Relaxed surfaces of Zr2Si3Se (Cmcm)

Miller indices refer to the conventional cell with roughly a = 3.6 Å, b = 31.6 Å, c = 3.6 Å. A slab's termination, or an adsorbate's site, needn't be the most stable one. Unless it was free, the lattice is the bulk crystal's, which may come from another functional.

A (111) slab (8 Se, 24 Si and 16 Zr atoms), relaxed in r2SCAN with the first 20 atoms held:
48
Lattice="5.1637 0 0 -1.2935 15.9825 0 0 0 25.2934" pbc="T T F"
Zr 1.948 5.396 10.85
Se 4.53 6.413 10.933
Se 1.948 8.526 11.104
Zr -0.634 9.544 11.187
Zr 1.948 13.832 11.534
Si -0.634 14.646 11.6
Si 0.659 3.149 11.964
Si 3.241 3.153 11.964
Si 0.659 11.578 12.647
Si 3.241 11.582 12.647
Si 4.535 0.085 13.01
Zr 1.953 0.899 13.076
Zr 4.535 5.187 13.424
Se 1.953 6.205 13.506
Se -0.629 8.318 13.678
Zr 1.953 9.335 13.76
Zr -0.629 13.623 14.107
Si 1.953 14.438 14.173
Si 0.664 2.944 14.537
Si 3.246 2.941 14.537
Si 4.556 0.425 7.679
Zr 1.945 1.273 8.062
Se 1.945 6.465 8.131
Si 1.992 12.419 8.183
Se -0.643 8.902 8.344
Zr 4.53 5.625 8.513
Si 1.892 14.881 8.736
Zr 1.935 9.704 8.769
Zr -0.685 14.071 9.008
Si 0.659 3.364 9.382
Si 3.239 3.36 9.372
Si 0.588 11.789 10.126
Si 3.307 11.783 10.134
Si 1.974 0.246 10.441
Zr 4.541 1.075 10.494
Si 3.179 11.349 15.108
Si 0.718 11.358 15.111
Zr 4.594 0.627 15.644
Si 0.754 15.888 15.821
Zr 1.961 5.004 15.939
Se 4.539 6.053 16.214
Zr -0.622 9.108 16.151
Se 1.957 8.312 16.503
Zr 1.952 13.388 16.578
Si 3.223 2.666 16.942
Si 0.65 2.779 16.956
Si -0.666 12.12 17.021
Si -0.657 14.461 17.077

A (151) slab (10 Se, 30 Si and 20 Zr atoms), relaxed in r2SCAN:
60
Lattice="5.1637 0 0 -1.3036 17.1883 0 0 0 26.1345" pbc="T T F"
Se 1.966 3.17 7.651
Zr 4.548 2.316 7.829
Si 0.674 13.753 7.77
Si -0.623 17.031 7.997
Si 1.939 17.036 8.019
Zr 3.238 14.551 8.321
Zr 1.9 11.143 8.399
Si -0.695 11.966 8.366
Se 4.545 5.225 8.519
Si 0.671 8.602 8.674
Si 3.224 8.613 8.679
Zr 1.96 6.098 9.075
Zr 1.959 1.381 9.971
Si 3.238 12.758 10.312
Si -0.651 16.069 10.294
Si 1.956 16.07 10.3
Se 4.541 2.334 10.404
Zr -0.631 10.198 10.648
Zr 0.637 13.562 10.635
Se 1.963 4.236 11.013
Si 0.682 7.669 11.01
Si 3.237 7.67 11.009
Si 1.947 10.908 11.004
Zr 4.543 5.171 11.386
Zr 4.542 0.375 12.358
Se 1.961 1.323 12.694
Si -0.626 15.076 12.7
Si 1.936 15.077 12.705
Si 0.647 11.849 12.766
Zr 1.974 9.178 13.084
Zr 3.23 12.594 13.05
Se 4.547 3.261 13.44
Si 0.667 6.696 13.435
Si 3.268 6.695 13.43
Si -0.606 9.923 13.368
Zr 1.966 4.209 13.777
Zr 0.661 16.602 14.748
Se 4.545 0.348 15.121
Si 3.257 10.864 15.131
Si -0.642 14.104 15.124
Si 1.967 14.103 15.125
Zr -0.597 8.21 15.499
Zr 0.672 11.574 15.486
Se 1.966 2.25 15.731
Si 0.692 5.703 15.84
Si 3.249 5.702 15.835
Si 1.966 9.014 15.823
Zr 4.549 3.203 16.163
Zr 3.244 15.675 17.06
Si -0.631 13.17 17.46
Si 1.981 13.16 17.455
Se 0.659 16.547 17.616
Zr 3.304 10.629 17.736
Zr 1.966 7.221 17.813
Si 0.735 9.806 17.768
Si 0.663 4.741 18.138
Si 3.265 4.736 18.115
Zr 1.96 2.268 18.305
Si 4.53 8.019 18.364
Se 4.542 1.414 18.483

A (150) slab (8 Se, 24 Si and 16 Zr atoms), relaxed in r2SCAN:
48
Lattice="3.6477 0 0 0 18.3647 0 0 0 27.1512" pbc="T T F"
Se 0.912 12.141 7.5
Si 0.912 15.983 7.569
Zr 0.912 0.281 8.1
Si 0.912 3.257 8.103
Si 0.912 7.155 8.596
Zr 2.736 13.896 8.599
Si 2.736 2.094 8.988
Si 2.736 16.769 9.029
Zr 0.912 9.809 9.231
Zr 2.736 5.053 9.492
Si 2.736 7.828 10.109
Se 2.736 11.485 10.272
Se 0.912 14.131 10.672
Si 0.912 17.808 10.66
Zr 0.912 2.265 11.066
Si 0.912 5.272 11.493
Zr 2.736 15.935 11.741
Si 0.912 8.73 11.825
Si 2.736 0.37 12.166
Si 2.736 3.915 12.25
Zr 0.912 11.483 12.339
Zr 2.736 6.826 12.855
Si 2.736 9.597 13.402
Se 2.736 13.283 13.35
Si 0.912 1.314 13.749
Se 0.912 15.992 13.801
Zr 0.912 4.084 14.296
Zr 2.736 17.793 14.812
Si 0.912 6.996 14.902
Si 0.912 10.541 14.985
Si 2.736 2.181 15.326
Zr 0.912 13.341 15.41
Si 2.736 5.639 15.658
Zr 2.736 8.646 16.085
Si 2.736 11.467 16.491
Se 2.736 15.145 16.479
Se 0.912 17.79 16.88
Si 0.912 3.083 17.042
Zr 0.912 5.858 17.659
Zr 2.736 1.102 17.92
Si 0.912 12.507 18.122
Si 0.912 8.817 18.163
Si 2.736 3.756 18.555
Zr 0.912 15.379 18.552
Si 2.736 7.654 19.048
Zr 2.736 10.63 19.051
Si 2.736 13.293 19.582
Se 2.736 17.134 19.651

A (131) slab (10 Se, 30 Si and 20 Zr atoms), relaxed in r2SCAN:
60
Lattice="5.1637 0 0 1.2834 16.3943 0 0 0 27.0371" pbc="T T F"
Zr 1.935 12.519 7.641
Si 4.542 13.473 7.586
Se 1.948 4.61 8.025
Zr 4.528 3.788 8.328
Si 3.224 10.131 8.328
Si 5.84 10.11 8.3
Se 4.533 6.774 8.608
Si 0.677 1.369 8.83
Si 3.21 1.39 8.834
Zr 1.952 7.711 9.036
Si 3.172 14.66 9.025
Zr 5.775 15.345 9.463
Zr 4.533 12.001 10.002
Si 1.982 12.818 10.215
Zr 1.949 3.182 10.582
Si 3.234 9.548 10.744
Si 5.842 9.552 10.735
Se 4.533 4.185 10.87
Si 0.644 0.763 11.249
Si 3.255 0.767 11.245
Se 1.957 6.152 11.22
Zr 4.54 7.137 11.455
Si 5.808 13.931 11.79
Zr 3.245 14.739 11.957
Zr 1.945 11.358 12.541
Si 4.536 12.135 12.72
Zr 4.543 2.535 13.075
Se 1.961 3.523 13.284
Si 3.263 8.946 13.266
Si 5.832 8.94 13.259
Si 0.676 0.135 13.778
Si 3.245 0.129 13.771
Se 4.547 5.552 13.753
Zr 1.964 6.54 13.962
Si 3.255 13.334 14.317
Zr 5.846 14.112 14.496
Zr 4.546 10.73 15.08
Si 1.983 11.538 15.247
Zr 1.968 1.939 15.582
Se 4.55 2.923 15.817
Si 0.7 8.312 15.788
Si 3.253 8.308 15.792
Se 1.974 4.89 16.168
Si 1.949 15.917 16.302
Si 4.558 15.921 16.293
Zr 4.558 5.894 16.455
Si 5.809 12.651 16.822
Zr 3.259 13.468 17.035
Zr 2.016 10.125 17.574
Zr 4.556 1.365 18.001
Si 4.619 10.809 18.012
Si 0.667 7.707 18.207
Si 3.298 7.685 18.203
Se 1.975 2.302 18.429
Zr 1.98 5.287 18.709
Si 4.567 15.339 18.709
Si 1.951 15.36 18.737
Se 4.56 4.465 19.012
Zr 5.857 12.95 19.396
Si 3.249 11.997 19.451

A (171) slab (10 Se, 30 Si and 20 Zr atoms), relaxed in r2SCAN:
60
Lattice="5.1637 0 0 1.2733 18.3148 0 0 0 25.1826" pbc="T T F"
Se 1.972 2.639 7.404
Si 3.248 11.061 7.748
Zr 4.55 3.426 8.038
Si 0.646 5.908 7.959
Si 3.261 5.894 7.964
Zr 4.49 8.419 8.004
Si 1.893 9.193 8.086
Zr 5.816 11.723 8.401
Si 1.967 14.174 8.409
Si 4.513 14.179 8.435
Se 3.247 17.396 8.417
Zr 5.829 16.587 8.49
Se 4.555 1.155 9.551
Zr 1.971 2.068 10.094
Si 0.662 4.616 10.147
Zr 1.955 7.159 10.124
Si 5.824 9.709 10.131
Si 3.272 4.612 10.152
Si 4.534 7.776 10.544
Zr 3.221 10.457 10.562
Si 1.925 12.966 10.579
Si 4.543 12.965 10.585
Zr 3.238 15.471 10.573
Se 5.821 16.359 11.057
Se 3.246 18.202 11.851
Zr 4.556 0.782 12.359
Si 0.695 3.291 12.358
Si 3.254 3.291 12.368
Zr 4.559 5.801 12.378
Si 3.238 8.477 12.421
Si 1.977 6.496 12.761
Zr 0.656 9.172 12.804
Si 1.96 11.683 12.815
Si 4.52 11.682 12.825
Zr 5.822 14.191 12.824
Se 3.241 15.086 13.331
Se 5.83 16.929 14.125
Si 0.671 2.008 14.598
Si 3.289 2.008 14.604
Zr 1.993 4.516 14.621
Si 0.68 7.197 14.638
Zr 3.25 17.817 14.609
Si 1.943 10.361 15.031
Si 4.552 10.358 15.036
Si 4.554 5.265 15.051
Zr 3.259 7.815 15.059
Zr 3.243 12.905 15.089
Se 5.823 13.819 15.632
Si 0.701 0.795 16.747
Zr 5.823 16.702 16.692
Si 3.247 0.8 16.774
Zr 4.562 3.25 16.782
Se 3.24 15.892 16.766
Si 3.321 5.781 17.096
Zr 5.828 11.548 17.145
Zr 0.724 6.555 17.179
Si 1.954 9.08 17.218
Si 4.568 9.065 17.224
Si 1.966 3.912 17.435
Se 3.242 12.335 17.779

A (111) slab (8 Se, 24 Si and 16 Zr atoms), relaxed in r2SCAN:
48
Lattice="5.1637 0 0 -1.2935 15.9825 0 0 0 24.611" pbc="T T F"
Si 4.513 0.433 7.719
Si 3.269 11.95 7.698
Si 0.708 12.113 7.703
Zr 1.928 1.29 8.063
Se 1.953 6.492 8.14
Se -0.627 8.711 8.366
Zr 4.538 5.725 8.559
Zr 1.953 9.726 8.65
Si 1.865 14.769 8.688
Zr -0.7 14.091 8.97
Si 0.666 3.405 9.385
Si 3.228 3.395 9.388
Si 0.655 11.772 10.11
Si 3.228 11.773 10.117
Si 1.985 0.206 10.432
Zr 4.537 1.079 10.493
Zr 1.949 5.449 10.882
Se 4.532 6.465 11.014
Se 1.953 8.485 11.06
Zr -0.625 9.501 11.122
Zr 1.952 13.841 11.512
Si -0.645 14.638 11.603
Si 0.654 3.162 11.921
Si 3.248 3.167 11.924
Si 0.653 11.565 12.687
Si 3.247 11.57 12.69
Si 4.545 0.093 13.008
Zr 1.948 0.89 13.099
Zr 4.526 5.23 13.489
Se 1.948 6.246 13.551
Se -0.632 8.266 13.597
Zr 1.952 9.282 13.729
Zr -0.636 13.652 14.118
Si 1.915 14.525 14.179
Si 0.672 2.958 14.494
Si 3.245 2.959 14.501
Si 0.673 11.336 15.223
Si 3.235 11.326 15.226
Zr 4.601 0.64 15.641
Si 0.742 15.944 15.923
Zr 1.947 5.006 15.961
Zr -0.637 9.006 16.052
Se 4.528 6.02 16.245
Se 1.948 8.239 16.471
Zr 1.973 13.441 16.548
Si 3.193 2.618 16.908
Si 0.631 2.781 16.913
Si -0.613 14.298 16.892

A (101) slab (16 Se, 48 Si and 32 Zr atoms), relaxed in r2SCAN:
96
Lattice="5.1637 0 0 0 31.8605 0 0 0 24.0365" pbc="T T F"
Si 0.667 0.756 7.376
Se 3.235 6.833 7.432
Se 0.653 9.097 7.432
Si 3.249 15.174 7.376
Si 0.573 19.436 7.624
Si 3.18 19.626 7.627
Si 0.599 28.165 7.627
Si 3.155 28.355 7.624
Zr 3.253 1.633 7.661
Zr 0.671 14.297 7.661
Zr 0.65 6.072 7.897
Zr 3.232 9.858 7.897
Si 4.601 16.765 8.439
Si 2.019 31.026 8.439
Se 1.909 22.806 8.492
Se 4.491 24.984 8.492
Zr 4.495 21.789 8.713
Zr 1.913 26.002 8.713
Si 4.518 3.825 8.85
Si 1.937 12.105 8.85
Zr 2.002 17.405 8.771
Zr 4.583 30.386 8.771
Si 1.956 3.815 8.854
Si 4.537 12.115 8.854
Si 0.637 19.65 10.047
Si 3.219 28.141 10.047
Si 3.19 0.707 10.094
Zr 0.642 1.582 10.104
Zr 3.224 14.348 10.104
Si 0.608 15.223 10.094
Si 3.229 19.647 10.053
Si 0.647 28.144 10.053
Zr 3.236 5.944 10.236
Zr 0.654 9.986 10.236
Se 0.654 6.981 10.29
Se 3.236 8.949 10.29
Zr 1.913 21.863 11.178
Se 4.496 22.862 11.203
Se 1.915 24.929 11.203
Zr 4.495 25.928 11.178
Zr 4.509 17.495 11.317
Zr 1.928 30.296 11.317
Si 4.528 3.748 11.406
Si 1.934 3.753 11.408
Si 1.946 12.183 11.406
Si 4.516 12.177 11.408
Si 1.943 16.693 11.362
Si 4.525 31.098 11.362
Si 0.637 19.683 12.628
Si 3.207 19.678 12.63
Si 0.625 28.113 12.63
Si 3.219 28.107 12.628
Si 0.629 0.763 12.675
Zr 3.226 1.564 12.719
Zr 0.644 14.366 12.719
Si 3.211 15.167 12.675
Se 3.239 6.932 12.833
Se 0.657 8.998 12.833
Zr 0.659 5.933 12.859
Zr 3.241 9.998 12.859
Se 1.918 22.911 13.746
Se 4.5 24.88 13.746
Zr 4.5 21.874 13.801
Zr 1.918 25.916 13.801
Si 4.546 16.638 13.942
Zr 1.93 17.512 13.932
Zr 4.512 30.279 13.932
Si 1.964 31.153 13.942
Si 1.935 3.719 13.99
Si 4.507 3.717 13.984
Si 1.925 12.213 13.984
Si 4.517 12.211 13.99
Si 0.616 19.745 15.183
Si 3.217 19.755 15.187
Si 0.635 28.035 15.187
Si 3.198 28.045 15.183
Zr 0.57 1.474 15.265
Zr 3.24 5.859 15.324
Zr 0.659 10.071 15.324
Zr 3.152 14.456 15.265
Se 0.662 6.876 15.545
Se 3.244 9.054 15.545
Si 3.134 0.835 15.598
Si 0.553 15.095 15.598
Zr 1.922 22.003 16.14
Zr 4.504 25.788 16.14
Si 1.998 3.505 16.412
Si 4.555 3.696 16.41
Si 1.973 12.234 16.41
Si 4.58 12.425 16.412
Zr 4.483 17.563 16.375
Zr 1.901 30.228 16.375
Se 4.501 22.764 16.604
Se 1.919 25.027 16.604
Si 1.904 16.686 16.66
Si 4.486 31.104 16.66

A (041) slab (8 Se, 24 Si and 16 Zr atoms), relaxed in r2SCAN:
48
Lattice="3.6549 0 0 1.8274 17.5213 0 0 0 27.4905" pbc="T T F"
Se 3.655 6.104 7.467
Si 3.655 15.202 7.517
Si 3.655 2.3 7.887
Si 3.655 11.207 8.085
Zr 1.827 17.099 8.568
Zr 1.827 4.446 8.713
Zr 1.827 13.429 8.827
Zr 3.655 8.605 8.961
Si 1.827 1.608 9.378
Si 1.827 10.656 9.639
Si 3.655 15.452 9.813
Se 1.827 7.02 10.154
Se 3.655 4.423 10.805
Si 3.655 13.313 10.847
Si 3.655 0.756 11.097
Si 3.655 9.901 11.445
Zr 1.827 15.533 11.84
Zr 1.827 2.722 12.017
Zr 3.655 7.209 12.218
Zr 1.827 11.885 12.292
Si 1.827 0.001 12.718
Si 1.827 9.183 13.088
Si 3.655 14.011 13.167
Se 1.827 5.532 13.41
Se 3.655 2.877 14.08
Si 3.655 11.918 14.324
Si 1.827 16.746 14.403
Si 3.655 8.408 14.773
Zr 1.827 14.045 15.198
Zr 1.827 1.199 15.273
Zr 3.655 5.686 15.473
Zr 1.827 10.396 15.65
Si 3.655 16.029 16.045
Si 1.827 7.653 16.393
Si 3.655 12.617 16.644
Se 1.827 3.985 16.685
Se 3.655 1.388 17.336
Si 3.655 10.478 17.678
Si 1.827 15.274 17.852
Si 3.655 6.801 18.112
Zr 3.655 17.325 18.53
Zr 1.827 12.501 18.663
Zr 3.655 3.963 18.778
Zr 1.827 8.831 18.923
Si 3.655 14.723 19.405
Si 1.827 6.109 19.604
Se 1.827 2.304 20.024
Si 3.655 10.728 19.974

A (021) slab (6 Se, 18 Si and 12 Zr atoms), relaxed in r2SCAN:
36
Lattice="3.6549 0 0 1.8274 16.3426 0 0 0 25.5567" pbc="T T F"
Si 3.655 11.031 7.702
Se 3.655 5.945 7.979
Zr 1.827 13.185 8.067
Si 3.655 15.266 8.228
Zr 3.655 8.591 9.011
Si 3.655 2.299 9.148
Si 1.827 10.726 9.323
Zr 1.827 4.54 9.527
Si 3.655 13.673 9.948
Zr 1.827 16.033 10.236
Se 1.827 7.327 10.51
Si 1.827 1.88 10.726
Si 3.655 10.388 11.214
Se 3.655 4.95 11.57
Zr 1.827 12.511 11.616
Si 3.655 14.84 11.984
Zr 3.655 7.921 12.492
Si 3.655 1.431 12.587
Si 1.827 10.026 12.97
Zr 1.827 3.536 13.065
Si 3.655 12.96 13.573
Zr 1.827 15.289 13.941
Se 1.827 6.507 13.986
Si 1.827 1.07 14.343
Si 3.655 9.577 14.83
Se 3.655 4.131 15.047
Zr 1.827 11.767 15.32
Si 3.655 14.127 15.609
Zr 3.655 6.917 16.03
Si 3.655 0.731 16.234
Si 1.827 9.158 16.409
Zr 1.827 2.867 16.546
Si 3.655 12.534 17.329
Zr 1.827 14.615 17.49
Se 1.827 5.512 17.577
Si 1.827 0.426 17.855
